Relaxed structures from a DFT study of a Si dangling bond (backed by three Si, a model of the Pb1 centre) near the interface of SiO2 on Si(001) under 1.5% biaxial compression

They can include metastable forms and reference structures, such as a clean host or a free molecule. Learned potentials proposed many of the starting structures, and made any amorphous part.

A periodic cell (H11O138Si266, net moment 1 μB), relaxed in HSE06:
415
Lattice="10.7253 10.7253 0 -10.7253 10.7253 0 0.5164 0.1638 30.357" pbc="T T T"
O -7.945 8.057 0.165
O 2.783 8.057 0.163
O -2.532 2.66 0.256
O -2.535 13.387 0.261
Si 1.636 6.974 0.62
Si -6.833 9.172 0.639
Si 3.898 9.17 0.635
Si -6.358 14.761 0.622
Si 4.364 14.756 0.625
Si 1.633 17.699 0.621
Si 1.276 1.278 0.729
Si 1.274 12.004 0.728
Si -1.418 3.722 0.834
Si -3.388 7.246 0.809
Si -1.718 8.955 0.79
Si -3.578 12.238 0.801
Si 7.15 12.236 0.794
Si -1.421 14.449 0.837
Si -3.385 17.972 0.81
Si -1.715 19.681 0.79
Si 2.793 5.31 1.865
Si 2.791 16.034 1.864
Si -2.514 5.425 2.013
Si -5.229 8.08 1.988
Si 0.101 8.075 2.006
Si 5.498 8.079 1.988
Si -7.928 10.757 1.993
Si 2.8 10.758 1.987
Si -2.515 16.151 2.017
Si 0.102 18.8 2.01
Si -5.13 13.439 2.085
Si 5.597 13.435 2.082
Si 0.048 2.576 2.206
Si -2.537 10.672 2.155
Si 8.189 10.672 2.153
Si 0.048 13.303 2.206
Si -6.568 6.646 3.298
Si 4.158 6.646 3.299
Si 1.48 4.021 3.358
Si -3.842 4.089 3.438
Si -1.146 6.683 3.425
Si -9.278 9.424 3.384
Si 1.448 9.424 3.379
Si -6.56 12.085 3.372
Si 4.166 12.084 3.369
Si 1.479 14.746 3.359
Si -3.843 14.815 3.442
Si -1.146 17.409 3.429
Si -3.987 9.414 3.464
Si 6.739 9.415 3.463
Si -1.23 11.974 3.571
Si 9.495 11.974 3.571
Si -7.909 8.022 4.687
Si 2.815 8.024 4.686
Si 2.819 13.417 4.75
Si -2.557 2.694 4.82
Si 0.173 5.345 4.792
Si -5.246 5.381 4.773
Si -2.564 8.037 4.75
Si -5.276 10.765 4.826
Si 5.449 10.765 4.825
Si -7.909 13.418 4.751
Si -2.556 13.419 4.821
Si -5.247 16.108 4.776
Si 0.174 16.069 4.793
Si -2.564 18.764 4.751
Si -10.569 10.679 4.872
Si 0.158 10.677 4.87
Si -3.896 6.713 6.149
Si 1.505 6.712 6.131
Si -6.612 9.366 6.128
Si 4.112 9.367 6.127
Si -6.575 14.756 6.142
Si 4.153 14.755 6.141
Si 1.505 17.436 6.132
Si -1.183 4.012 6.164
Si -1.233 9.348 6.176
Si -9.239 12.079 6.163
Si -3.912 12.094 6.182
Si 1.488 12.077 6.161
Si 6.812 12.094 6.181
Si -1.182 14.736 6.165
Si -3.897 17.441 6.151
Si -1.234 20.075 6.177
Si 0.137 2.674 7.548
Si -2.547 5.354 7.509
Si 2.825 5.377 7.527
Si 0.134 8.018 7.516
Si -5.246 8.058 7.516
Si 5.476 8.061 7.517
Si -7.926 10.713 7.523
Si -2.558 10.731 7.53
Si 2.8 10.714 7.524
Si 8.165 10.733 7.531
Si -5.245 13.431 7.538
Si 0.14 13.396 7.547
Si 5.481 13.431 7.539
Si -2.547 16.081 7.508
Si 2.826 16.099 7.527
Si 0.133 18.743 7.515
Si 1.485 4.024 8.894
Si -1.197 6.677 8.884
Si 4.157 6.718 8.915
Si -3.915 9.403 8.896
Si 1.449 9.379 8.894
Si 6.806 9.408 8.896
Si -6.588 12.073 8.874
Si -1.218 12.063 8.921
Si 4.137 12.075 8.877
Si 9.504 12.066 8.921
Si 1.487 14.745 8.894
Si -3.883 14.756 8.903
Si 6.844 14.753 8.905
Si -1.2 17.405 8.883
Si 4.16 17.439 8.915
Si 1.45 20.102 8.892
Si -2.559 8.025 10.217
Si -2.563 18.755 10.216
Si 0.14 5.345 10.268
Si 2.795 8.06 10.285
Si 0.124 10.713 10.284
Si -5.259 10.765 10.258
Si 5.466 10.771 10.263
Si -7.9 13.411 10.267
Si -2.564 13.411 10.299
Si 2.826 13.41 10.274
Si 8.162 13.411 10.306
Si -5.213 16.098 10.277
Si 0.139 16.067 10.26
Si 5.513 16.093 10.28
Si 2.796 18.781 10.281
Si 0.124 21.439 10.278
Si -3.861 6.707 11.64
Si 1.479 6.673 11.649
Si -6.598 9.44 11.632
Si -1.249 9.351 11.606
Si 4.123 9.449 11.635
Si 9.471 9.358 11.601
Si -9.235 12.06 11.625
Si 1.486 12.064 11.633
Si -6.549 14.75 11.644
Si -3.868 17.44 11.64
Si 1.479 17.39 11.639
Si -1.189 4.022 11.662
Si -3.957 12.1 11.667
Si 6.764 12.106 11.678
Si 4.177 14.748 11.653
Si -1.197 14.752 11.653
Si -5.227 8.09 12.935
Si 5.494 8.103 12.939
Si -2.643 10.667 12.942
Si 8.085 10.675 12.947
Si 0.061 18.699 12.946
Si 0.17 2.663 12.998
Si -2.526 5.367 13.039
Si 2.869 5.362 13.03
Si 0.065 7.979 12.97
Si 0.154 13.395 12.995
Si -2.533 16.097 13.034
Si 2.861 16.085 13.033
Si -7.918 10.763 13.059
Si 2.806 10.769 13.069
Si -5.263 13.456 13.112
Si 5.46 13.459 13.132
Si -1.283 12.016 14.212
Si 9.452 12.014 14.219
Si 1.41 20.027 14.248
Si 4.224 6.79 14.345
Si 1.413 9.317 14.273
Si 4.228 17.504 14.341
Si 1.552 3.978 14.379
Si -3.946 9.364 14.399
Si 6.771 9.382 14.405
Si 1.518 14.713 14.384
Si -1.227 17.433 14.449
Si -1.214 6.688 14.463
Si -6.598 12.102 14.515
Si 4.108 12.114 14.537
Si -3.878 14.83 14.458
Si 6.862 14.827 14.474
Si 10.73 10.588 15.548
Si -0.003 10.611 15.558
Si 2.786 18.794 15.644
Si 0.215 5.317 15.724
Si 2.781 8.066 15.665
Si -2.511 13.366 15.664
Si 8.238 13.36 15.68
Si 0.192 16.076 15.725
Si -5.028 5.677 15.809
Si 5.703 5.69 15.8
Si -2.597 8.05 15.808
Si 8.122 8.064 15.805
Si -5.241 10.719 15.821
Si 5.481 10.738 15.836
Si 3.008 2.908 15.929
Si 2.953 13.643 15.939
O 1.066 0.878 16.27
O 1.004 11.661 16.307
Si -0.782 3.613 16.927
Si -0.852 14.396 16.893
Si 4.188 4.554 17.027
Si 1.774 6.472 17.031
Si 4.161 15.274 17.021
Si 1.773 17.221 17.019
Si -6.805 9.496 17.069
Si 3.931 9.492 17.078
Si -1.454 9.597 17.068
Si 9.268 9.602 17.074
Si -3.595 11.85 17.074
Si 7.135 11.866 17.093
Si 0.804 1.992 17.418
O 2.321 2.575 17.438
Si -3.923 7.02 17.458
Si 6.824 7.009 17.461
Si 0.727 12.783 17.45
O 2.244 13.369 17.452
O 2.988 5.528 17.577
O -2.51 10.738 17.589
O 8.218 10.747 17.601
O 2.981 16.273 17.567
H -7.725 10.441 17.754
H 3.007 10.431 17.77
H -1.198 4.01 18.28
O -5.733 14.72 18.323
O 4.932 14.688 18.322
O 1.119 17.893 18.343
O 1.092 7.116 18.354
O -0.881 8.861 18.412
O -4.118 12.643 18.397
O 6.625 12.673 18.413
O -0.904 19.575 18.418
Si -5.464 8.407 18.597
Si 5.282 8.404 18.601
O 0.258 1.224 18.732
O 0.202 11.995 18.756
O -3.271 4.367 19.142
Si -0.235 7.56 19.134
Si -4.473 14.061 19.07
Si 6.195 14.07 19.094
O -3.162 15.029 19.069
O -1.222 17 19.117
Si -0.223 18.283 19.125
O -1.278 6.317 19.154
Si -2.852 5.929 19.345
Si -2.792 16.602 19.308
O -4.857 9.679 19.462
O 5.879 9.684 19.461
O -6.076 7.391 19.742
O 4.67 7.392 19.747
Si 0.009 1.245 20.322
Si -0.05 11.98 20.344
O 0.208 7.993 20.623
O -4.937 13.83 20.583
O 5.708 13.807 20.592
O 0.196 18.707 20.623
O 9.163 11.927 20.746
O -1.624 11.901 20.751
O 0.653 2.606 20.86
O -3.113 6.252 20.929
Si -5.225 10.264 20.932
Si 5.529 10.261 20.939
O -10.03 10.623 20.907
O 0.661 10.638 20.913
O -6.197 11.549 20.933
O 0.566 13.338 20.916
O -3.071 16.906 20.894
O 4.505 11.505 20.969
O 3.212 3.04 21.242
Si -6.282 7.546 21.347
O 3.141 13.694 21.281
Si 4.493 7.53 21.356
Si -6.08 13.082 21.437
Si 4.592 13.044 21.463
Si 0.04 9.292 21.562
O -3.867 10.725 21.647
O 6.889 10.787 21.604
Si 0.048 20.014 21.556
O 2.98 7.14 21.74
O -5.985 9.087 21.743
O 2.936 17.849 21.722
Si 1.726 3.313 21.82
O 1.46 4.921 21.763
O 4.837 9.057 21.771
O -1.552 9.504 21.782
O 9.183 9.525 21.766
Si 8.454 10.964 21.849
O 1.435 15.631 21.784
Si -2.302 10.932 21.867
Si 1.667 14.019 21.862
O -5.296 6.605 22.202
O 5.475 6.557 22.178
Si -3.803 6.033 22.383
Si -3.75 16.726 22.36
Si 2.269 6.007 22.638
Si 2.25 16.722 22.645
O -3.84 4.477 22.839
O -3.78 15.185 22.857
O 0.768 9.077 22.973
O -5.579 13.206 22.972
O 5.112 13.194 22.99
O 0.767 19.794 22.969
O 1.492 2.677 23.283
O -2.082 11.548 23.335
O 8.659 11.561 23.328
O 1.428 13.409 23.334
O 3.408 5.167 23.415
O 3.4 15.89 23.416
O -3.024 17.578 23.534
O -3.082 6.856 23.578
O 1.345 6.672 23.773
Si -4.581 14.157 23.823
Si 6.118 14.158 23.817
O 1.339 17.393 23.786
H 1.917 3.059 24.054
H 1.873 13.788 24.096
Si 0.663 8.063 24.215
Si 0.674 18.794 24.223
O -0.859 7.747 24.564
O 7.143 13.234 24.641
O -0.844 18.494 24.603
O -3.584 13.223 24.669
Si -2.741 11.855 24.767
Si 7.985 11.866 24.753
Si 3.868 5.012 24.943
Si -2.267 7.112 24.95
O -5.427 15.006 24.91
O 5.283 14.998 24.918
Si 3.857 15.736 24.946
Si -2.257 17.84 24.935
O -3.694 10.619 25.224
O 7.029 10.629 25.207
O 1.369 8.725 25.482
O 1.406 19.467 25.469
O 2.723 4.074 25.609
O 2.709 14.804 25.614
O 3.979 6.446 25.653
O -2.083 16.439 25.743
O 3.972 17.169 25.657
O -2.082 5.71 25.752
O -1.533 12.072 25.812
O 9.185 12.083 25.808
O -2.967 8.177 25.948
O 7.733 8.174 25.913
O -5.458 8.729 26.072
O 5.254 8.744 26.069
Si -3.986 9.393 26.239
Si 6.732 9.4 26.221
H -7.856 10.572 26.384
H 2.85 10.562 26.359
O 0.738 2.603 26.477
O 0.736 13.329 26.489
Si -6.322 7.538 26.762
Si 4.4 7.545 26.758
Si -8.625 9.386 26.77
Si 2.085 9.38 26.766
Si -0.758 2.173 26.948
Si 2.015 3.473 26.928
Si 2.013 14.199 26.936
Si -0.761 12.897 26.953
Si -1.888 15.859 27.241
O -1.555 3.546 27.264
Si -1.885 5.132 27.25
O -1.563 14.272 27.255
O 3.079 8.238 27.372
O 3.088 18.965 27.379
O -3.864 9.983 27.749
O 6.867 9.986 27.733
O -7.651 13.243 27.675
O 3.077 13.241 27.674
O -5.519 14.819 27.733
O 5.211 14.812 27.737
O 1.632 4.692 27.904
O -5.475 6.754 27.901
O 5.249 6.763 27.898
O 0.979 9.812 27.859
O 1.636 15.416 27.918
O 0.98 20.531 27.854
O -0.671 5.951 27.966
O -0.67 16.673 27.957
O -3.239 5.361 28.087
O -5.374 12.128 28.056
O 5.35 12.123 28.056
O -3.242 16.092 28.078
O -0.624 11.907 28.228
O 10.108 11.903 28.218
Si -6.204 13.477 28.341
Si 4.523 13.472 28.342
Si -4.807 16.113 28.421
Si 5.921 16.106 28.426
Si -4.631 10.911 28.828
Si 6.101 10.905 28.821
Si 0.576 5.44 28.867
Si 0.075 10.615 28.921
Si 10.805 10.613 28.916
Si 0.572 16.167 28.869
O 1.359 6.621 29.633
O -0.999 9.591 29.571
O 9.731 9.591 29.571
O -5.702 10.008 29.636
O 5.035 9.997 29.631
O 1.351 17.351 29.636
H -3.147 7.169 29.735
H -3.142 17.892 29.735
O 7.134 11.582 29.848
O -0.003 4.381 29.93
O -3.598 11.586 29.855
O -6.342 13.761 29.928
O 4.381 13.756 29.929
O -0.012 15.111 29.93
O -5.016 15.993 30.03
O 5.708 15.989 30.035
H 2.333 2.423 30.146
H 2.325 13.146 30.139
O -9.772 11.089 30.183
O 0.946 11.087 30.191

A periodic cell (H11O138Si266, charge -1), relaxed in HSE06:
415
Lattice="10.7253 10.7253 0 -10.7253 10.7253 0 0.5164 0.1638 30.357" pbc="T T T"
O -7.942 8.058 0.164
O 2.783 8.059 0.16
O -2.531 2.662 0.258
O -2.531 13.387 0.258
Si 1.636 6.976 0.62
Si -6.829 9.172 0.64
Si 3.897 9.171 0.637
Si -6.359 14.762 0.62
Si 4.369 14.761 0.623
Si 1.637 17.7 0.623
Si 1.275 1.281 0.731
Si 1.276 12.007 0.728
Si -1.419 3.724 0.839
Si -3.383 7.248 0.81
Si -1.713 8.958 0.79
Si -3.575 12.239 0.798
Si 7.15 12.239 0.797
Si -1.417 14.448 0.839
Si -3.384 17.972 0.81
Si -1.714 19.681 0.79
Si 2.794 5.311 1.863
Si 2.795 16.035 1.866
Si -2.513 5.427 2.018
Si -5.226 8.08 1.989
Si 0.104 8.076 2.008
Si 5.499 8.08 1.988
Si -7.926 10.758 1.991
Si 2.799 10.758 1.988
Si -2.513 16.152 2.017
Si 0.103 18.801 2.009
Si -5.128 13.441 2.082
Si 5.599 13.44 2.084
Si 0.05 2.58 2.209
Si -2.535 10.673 2.154
Si 8.189 10.672 2.152
Si 0.05 13.302 2.209
Si -6.565 6.646 3.301
Si 4.16 6.647 3.299
Si 1.483 4.023 3.359
Si -3.839 4.09 3.442
Si -1.143 6.685 3.429
Si -9.276 9.424 3.385
Si 1.451 9.424 3.383
Si -6.558 12.086 3.371
Si 4.168 12.085 3.37
Si 1.483 14.746 3.36
Si -3.84 14.815 3.441
Si -1.144 17.409 3.429
Si -3.983 9.415 3.465
Si 6.741 9.415 3.463
Si -1.228 11.974 3.574
Si 9.497 11.974 3.57
Si -7.907 8.023 4.689
Si 2.819 8.024 4.688
Si -2.553 2.693 4.822
Si 0.178 5.345 4.794
Si -5.243 5.382 4.777
Si -2.56 8.038 4.753
Si -5.274 10.766 4.826
Si 5.451 10.765 4.826
Si -7.906 13.419 4.752
Si -2.554 13.419 4.823
Si 2.821 13.417 4.753
Si -5.244 16.108 4.776
Si 0.176 16.07 4.795
Si -2.562 18.764 4.753
Si -10.568 10.679 4.873
Si 0.16 10.677 4.873
Si 1.509 6.712 6.134
Si -6.608 9.367 6.129
Si 4.116 9.367 6.129
Si -6.571 14.756 6.144
Si 4.155 14.754 6.144
Si 1.508 17.436 6.134
Si -1.176 4.009 6.164
Si -3.892 6.713 6.152
Si -1.229 9.349 6.18
Si -9.237 12.08 6.164
Si -3.91 12.094 6.184
Si 1.491 12.077 6.164
Si 6.816 12.093 6.183
Si -1.179 14.736 6.167
Si -3.894 17.441 6.152
Si -1.231 20.075 6.179
Si -2.539 5.352 7.508
Si 2.829 5.377 7.531
Si 0.139 8.017 7.519
Si -5.243 8.058 7.518
Si 5.481 8.061 7.521
Si -7.924 10.714 7.522
Si -2.555 10.732 7.533
Si 2.804 10.713 7.526
Si 8.168 10.732 7.535
Si -5.242 13.431 7.54
Si 0.143 13.396 7.55
Si 5.486 13.429 7.542
Si -2.545 16.081 7.511
Si 2.829 16.099 7.529
Si 0.136 18.743 7.518
Si 0.143 2.674 7.555
Si 1.491 4.025 8.902
Si -1.193 6.675 8.885
Si 4.163 6.717 8.921
Si -3.912 9.404 8.898
Si 1.454 9.377 8.896
Si 6.812 9.405 8.903
Si -6.587 12.073 8.875
Si -1.216 12.064 8.924
Si 4.142 12.073 8.879
Si 9.508 12.063 8.927
Si 1.489 14.745 8.897
Si -3.88 14.755 8.905
Si 6.853 14.753 8.903
Si -1.196 17.404 8.886
Si 4.164 17.44 8.916
Si 1.454 20.102 8.893
Si -2.554 8.024 10.217
Si -2.559 18.751 10.223
Si 0.146 5.348 10.274
Si 2.801 8.06 10.29
Si 0.129 10.711 10.283
Si -5.259 10.766 10.259
Si 5.469 10.768 10.269
Si -7.891 13.413 10.274
Si -2.561 13.413 10.303
Si 2.831 13.409 10.273
Si 8.165 13.41 10.311
Si -5.206 16.097 10.284
Si 0.14 16.065 10.265
Si 5.523 16.093 10.275
Si 2.799 18.781 10.282
Si 0.127 21.434 10.284
Si -3.861 6.712 11.64
Si 9.481 9.347 11.61
Si -6.595 9.44 11.633
Si -1.248 9.352 11.605
Si 4.13 9.445 11.645
Si -9.23 12.06 11.626
Si 1.489 12.063 11.63
Si 4.188 14.75 11.645
Si 1.485 17.39 11.641
Si -1.188 4.025 11.664
Si 1.484 6.677 11.659
Si -3.958 12.101 11.666
Si 6.767 12.103 11.686
Si -6.535 14.746 11.657
Si -1.193 14.751 11.661
Si -3.856 17.431 11.651
Si -5.226 8.092 12.943
Si 5.505 8.095 12.945
Si -2.642 10.67 12.934
Si 0.173 2.665 12.996
Si -2.526 5.373 13.04
Si 2.879 5.364 13.035
Si 0.071 7.99 12.977
Si 8.091 10.666 12.95
Si 0.158 13.386 12.993
Si 2.87 16.078 13.022
Si 0.062 18.681 12.962
Si -7.915 10.764 13.061
Si 2.81 10.772 13.071
Si -5.24 13.459 13.13
Si 5.458 13.459 13.136
Si -2.524 16.092 13.055
Si -1.308 12.031 14.204
Si 9.457 12.013 14.216
Si 1.416 20.024 14.245
Si 1.412 9.334 14.287
Si 4.222 17.503 14.34
Si 1.552 3.982 14.379
Si 4.241 6.779 14.356
Si -3.947 9.378 14.398
Si 6.787 9.366 14.415
Si 1.522 14.721 14.361
Si -1.217 6.699 14.463
Si -6.592 12.102 14.515
Si 4.101 12.12 14.546
Si -3.831 14.796 14.494
Si 6.859 14.833 14.473
Si -1.188 17.392 14.48
Si 10.731 10.582 15.544
Si -0.006 10.654 15.552
Si 2.771 18.779 15.649
Si 0.212 5.324 15.72
Si 2.789 8.07 15.656
Si -2.388 13.414 15.725
Si 8.237 13.361 15.67
Si -5.036 5.676 15.813
Si 5.724 5.67 15.808
Si 8.14 8.038 15.813
Si -2.59 8.073 15.808
Si -5.225 10.741 15.831
Si 5.483 10.733 15.825
Si 0.166 15.957 15.756
Si 3.009 2.909 15.925
Si 2.92 13.647 15.938
O -9.662 11.594 16.279
O 0.964 11.758 16.255
Si -0.783 3.613 16.918
Si 4.185 4.557 17.027
Si 1.772 6.484 17.022
Si 4.143 15.269 17.019
Si 1.733 17.182 16.994
Si -6.803 9.495 17.052
Si 3.933 9.495 17.074
Si -1.448 9.631 17.07
Si 9.268 9.598 17.072
Si -3.564 11.902 17.063
Si 7.133 11.865 17.08
Si -0.981 14.547 17.199
Si 0.801 1.992 17.415
O 2.317 2.576 17.434
Si -3.923 7.034 17.449
Si 0.63 12.884 17.41
O 2.187 13.419 17.435
Si 6.834 6.993 17.473
O 2.982 5.535 17.565
O -2.526 10.745 17.598
O 8.218 10.749 17.589
O 2.985 16.291 17.561
H -7.722 10.436 17.745
H 3.003 10.439 17.751
H -1.198 4.005 18.271
O 1.093 7.131 18.347
O -5.776 14.718 18.343
O 4.921 14.688 18.325
O 1.085 17.87 18.319
O -0.886 8.872 18.41
O -4.116 12.678 18.391
O 6.622 12.675 18.399
O -0.889 19.606 18.429
Si -5.473 8.412 18.592
Si 5.282 8.394 18.593
O 0.259 1.239 18.74
O 0.202 11.969 18.7
O -3.273 4.372 19.12
O -1.276 6.317 19.131
Si -0.24 7.568 19.121
Si -4.526 14.059 19.107
Si 6.193 14.073 19.078
Si -0.216 18.309 19.138
O -3.271 15.069 19.242
O -1.25 17.071 19.23
Si -2.85 5.933 19.325
Si -2.808 16.621 19.36
O -4.885 9.685 19.472
O 5.881 9.669 19.465
O -6.07 7.386 19.741
O 4.647 7.391 19.739
Si -0.027 1.264 20.322
Si -0.049 11.979 20.281
O 0.187 7.989 20.62
O -5.041 13.756 20.592
O 5.729 13.808 20.586
O 0.272 18.764 20.612
O -1.617 11.919 20.728
O 9.122 11.899 20.721
O 0.554 2.648 20.875
O -3.094 6.24 20.919
Si 5.521 10.245 20.938
O 0.649 10.636 20.878
O -10.029 10.679 20.948
O 0.59 13.325 20.868
O -3.108 16.992 20.938
Si -5.234 10.247 20.952
O -6.269 11.481 21.006
O 4.523 11.509 20.962
O 3.122 2.971 21.294
Si -6.261 7.515 21.347
Si 4.453 7.531 21.343
O 3.161 13.701 21.273
Si 0.023 9.303 21.539
Si -6.161 13.026 21.472
Si 4.608 13.048 21.451
O 6.883 10.729 21.633
O -3.875 10.769 21.626
Si 0.08 20.043 21.567
O 2.936 7.147 21.724
O 2.952 17.843 21.727
Si 1.643 3.32 21.841
O 1.426 4.933 21.753
O -5.919 9.036 21.78
O 4.796 9.056 21.763
O -1.569 9.522 21.765
O 9.209 9.518 21.783
Si 8.447 10.94 21.848
Si -2.305 10.959 21.84
Si 1.671 14.01 21.825
O 1.439 15.625 21.76
O -5.292 6.538 22.183
O 5.408 6.551 22.188
Si -3.784 6.01 22.369
Si -3.81 16.738 22.372
Si 2.235 6.016 22.628
Si 2.246 16.712 22.629
O -3.797 4.458 22.844
O -3.834 15.18 22.83
O 0.746 9.095 22.957
O -5.638 13.191 23
O 5.128 13.195 22.982
O 0.795 19.811 22.985
O 1.363 2.725 23.314
O -2.089 11.565 23.318
O 8.654 11.567 23.317
O 1.421 13.402 23.299
O 3.367 5.169 23.411
O 3.387 15.879 23.414
O -3.081 6.852 23.565
O -3.127 17.567 23.59
O 1.317 6.686 23.766
Si -4.619 14.154 23.81
Si 6.132 14.154 23.812
O 1.325 17.383 23.765
H 1.829 3.083 24.073
H 1.874 13.778 24.056
Si 0.648 8.084 24.201
Si 0.649 18.776 24.205
O -0.886 18.475 24.513
O -0.872 7.775 24.57
Si -2.751 11.867 24.748
Si 7.99 11.862 24.748
O -3.607 13.228 24.651
O 7.138 13.225 24.656
Si 3.846 5.02 24.932
Si -2.274 7.117 24.939
O -5.45 15.014 24.902
O 5.293 15.007 24.903
Si 3.861 15.735 24.936
Si -2.281 17.835 24.936
O -3.693 10.624 25.215
O 7.044 10.619 25.208
O 1.369 8.743 25.463
O 1.327 19.405 25.505
O 2.708 4.084 25.614
O 3.965 6.455 25.641
O 2.723 14.8 25.618
O 3.977 17.172 25.644
O -2.075 5.717 25.745
O -2.07 16.442 25.748
O -1.545 12.093 25.797
O 9.193 12.08 25.8
O -2.988 8.171 25.939
O 7.762 8.178 25.946
O -5.469 8.742 26.07
O 5.271 8.736 26.063
Si -3.993 9.399 26.229
Si 6.745 9.398 26.228
H -7.9 10.538 26.312
H 2.847 10.576 26.349
O 0.737 2.604 26.486
O 0.734 13.332 26.482
Si 4.399 7.547 26.746
Si -6.326 7.542 26.751
Si -8.655 9.364 26.756
Si 2.084 9.392 26.75
Si -0.761 2.173 26.945
Si 2.013 3.476 26.933
Si -0.766 12.902 26.942
Si 2.012 14.2 26.932
Si -1.887 5.134 27.242
Si -1.887 15.863 27.247
O -1.561 3.547 27.255
O -1.56 14.277 27.263
O 3.082 8.252 27.357
O 3.079 18.961 27.367
O -3.864 9.986 27.741
O 6.864 9.992 27.737
O -7.649 13.243 27.671
O 3.068 13.243 27.682
O -5.515 14.815 27.73
O 5.205 14.815 27.732
O 0.978 9.815 27.848
O 1.633 4.691 27.916
O -5.48 6.758 27.892
O 5.238 6.758 27.888
O 1.629 15.42 27.909
O 0.988 20.542 27.864
O -0.672 5.948 27.963
O -0.675 16.678 27.972
O -3.244 5.365 28.074
O -5.376 12.126 28.056
O 5.345 12.126 28.054
O -3.246 16.098 28.075
O -0.63 11.903 28.211
O 10.099 11.903 28.217
Si -6.203 13.476 28.339
Si 4.519 13.476 28.342
Si -4.811 16.113 28.416
Si 5.917 16.11 28.417
Si -4.628 10.91 28.825
Si 6.097 10.911 28.822
Si 0.573 5.442 28.871
Si 0.076 10.619 28.911
Si 10.801 10.618 28.919
Si 0.574 16.168 28.872
O 1.355 6.626 29.634
O -0.992 9.594 29.57
O 9.73 9.591 29.57
O -5.695 10.004 29.636
O 5.032 10.002 29.632
O 1.357 17.349 29.636
H -3.141 7.168 29.735
H -3.142 17.893 29.735
O 7.13 11.59 29.848
O -0.007 4.386 29.933
O -3.594 11.587 29.851
O -6.343 13.763 29.925
O 4.386 13.76 29.929
O -0.003 15.108 29.933
O -5.02 15.996 30.025
O 5.709 15.993 30.027
H 2.332 2.421 30.144
O -9.785 11.099 30.19
O 0.951 11.101 30.175
H 2.334 13.156 30.151
